Computed properties of VTa4 (R-3m)

This crystal was modelled from VMo4 (R-3m; itself a constructed crystal) by replacing Mo by Ta.

How was it computed?
We optimised the atoms and lattice with plane-wave r2SCAN in our DFT code, keeping the symmetry. For comparison we relaxed it with PBEsol (our DFT code).

Computing times, on virtual CPUs of a shared Intel Xeon server
Method | k-points | One run
r2SCAN (our DFT code) | 10×10×10 | 1.7 min on 1 CPU
PBEsol (our DFT code) | 10×10×10 | 51 s on 1 CPU
r2SCAN-L (VASP) | 10×10×10 | not given
r2SCAN+SOC (our DFT code) | 10×10×10 | 3.3 min on 1 CPU
HSE06 (our DFT code) | 8×8×8 | 95 s on 4 CPUs
HSEsol+SOC (our DFT code) | 8×8×8 | 4.5 min on 16 CPUs
One run is the wall time to compute the 5-atom cell from scratch, at fixed geometry with those k-points, plus any analysis of its bands, orbitals and charges, which differs between methods.

The plasma energy is the unscreened one, from the bands' slopes on the Fermi surface, which was sampled on a fine grid of its own, and not on the k-mesh. It is not the plasmon's energy, which is shifted by transitions between bands. Among metals that have been measured, Drude fits to optical data mostly come within 10% of such values for simple and noble metals. They are up to about 40% lower for transition metals and their compounds, and lower still for strongly correlated ones. The mean over directions is a root mean square. Spin-orbit coupling can matter with Ta: in tests on metals with 5d elements, it lowered the plasma energy by 5% typically and 17% at most. The resistivity is only the part that phonons cause in a perfect, ordered crystal, by the Boltzmann equation with harmonic phonons and no thermal expansion. In tests, half of 74 compounds measured 1.1 to 2 times r2SCAN's value, or 1.2 to 2.1 times PBEsol's, in part from their defects. A quarter measured more, carbides often several times as much, and a few about a third less than was computed. Spin-orbit coupling is left out, and can matter with Ta: in tests with Ta, W, Re, Ir and Pt, leaving it out put the resistivity 4 to 36% low. With a mean free path under about 3 nm a real metal's resistivity begins to saturate. That is left out, and may be why PBEsol puts titanium's and vanadium's about 25% high. Vanadium's is 60% high in r2SCAN, which makes its coupling too strong. The mean over directions is the inverse of the mean conductivity, and is near a polycrystal's value.

Where are the atoms?
Trigonal, R-3m (No. 166, hexagonal axes), with a = 4.599 Å, c = 14.054 Å
V 3a (0, 0, 0)
Ta 6c (0, 0, 0.1964), 6c (0, 0, 0.3964)

What is known of its stability?
At 0 K, r2SCAN finds no imaginary vibration in a supercell of 320 atoms. In r2SCAN it is unstable against its elements.

What does the calculation predict?
Property | Method and value
Formation energy (eV/atom) | r2SCAN gives 0.042, PBEsol gives 0.042
Volume per atom (Å³) | r2SCAN gives 17.16, PBEsol gives 16.78
Resistivity from phonons at 300 K (mean over directions), in μΩ cm | r2SCAN gives 26.2, PBEsol gives 22.6
Drude plasma energy (mean over directions), in eV | r2SCAN gives 6.86, PBEsol gives 6.93

It has no band gap in r2SCAN, and the states at the Fermi level are mainly Ta d and V d. It has none in HSE06 or HSEsol+SOC either.